Relaxed structures: SiSe2

The crystal structure of SiSe2 was changed from P21/c to pyrite or octahedral (1T). The composition was held, and the atoms and the lattice relaxed within each structure's symmetry.

SiSe2 (P21/c), relaxed in r2SCAN+D3(BJ) (VASP):
{"group": "P2_1/c", "cell": {"a": 6.307, "b": 16.981, "c": 6.172, "beta": 100.64}, "sites": [["Se", "4e", 0.0027, 0.1808, 0.2415], ["Se", "4e", 0.0083, 0.0486, 0.7526], ["Se", "4e", 0.4855, 0.0779, 0.2455], ["Se", "4e", 0.4936, 0.1922, 0.7304], ["Si", "4e", 0.1231, 0.0644, 0.1227], ["Si", "4e", 0.3652, 0.195, 0.3589]]}

SiSe2 (P21/c), relaxed in rev-vdW-DF2 (Quantum ESPRESSO):
{"group": "P2_1/c", "cell": {"a": 6.277, "b": 17.06, "c": 6.186, "beta": 99.81}, "sites": [["Se", "4e", 0.0012, 0.1816, 0.2452], ["Se", "4e", 0.0091, 0.0495, 0.7508], ["Se", "4e", 0.4912, 0.0778, 0.2461], ["Se", "4e", 0.4969, 0.19, 0.7361], ["Si", "4e", 0.1244, 0.0646, 0.1231], ["Si", "4e", 0.368, 0.1954, 0.3634]]}

SiSe2 (P21/c), relaxed in LDA (VASP):
{"group": "P2_1/c", "cell": {"a": 6.013, "b": 17.035, "c": 6.019, "beta": 98.62}, "sites": [["Se", "4e", 0.0108, 0.6806, 0.2553], ["Se", "4e", 0.0108, 0.049, 0.7455], ["Se", "4e", 0.4945, 0.1893, 0.7417], ["Se", "4e", 0.5, 0.0792, 0.2476], ["Si", "4e", 0.1236, 0.0647, 0.123], ["Si", "4e", 0.3655, 0.1954, 0.3655]]}

SiSe2 (Pa-3), relaxed in LDA (VASP):
{"group": "Pa-3", "cell": {"a": 6.095}, "sites": [["Se", "8c", 0.1489, 0.6489, 0.8511], ["Si", "4a", 0, 0, 0]]}

SiSe2 (P-3m1), relaxed in r2SCAN+D3(BJ) (VASP):
{"group": "P-3m1", "cell": {"a": 3.478, "c": 6.15}, "sites": [["Se", "2d", "1/3", "2/3", 0.231], ["Si", "1a", 0, 0, 0]]}

SiSe2 (P-3m1), relaxed in rev-vdW-DF2 (Quantum ESPRESSO):
{"group": "P-3m1", "cell": {"a": 3.504, "c": 6.151}, "sites": [["Se", "2d", "1/3", "2/3", 0.2346], ["Si", "1a", 0, 0, 0]]}

SiSe2 (P-3m1), relaxed in LDA (VASP):
{"group": "P-3m1", "cell": {"a": 3.455, "c": 5.998}, "sites": [["Se", "2d", "1/3", "2/3", 0.2383], ["Si", "1a", 0, 0, 0]]}
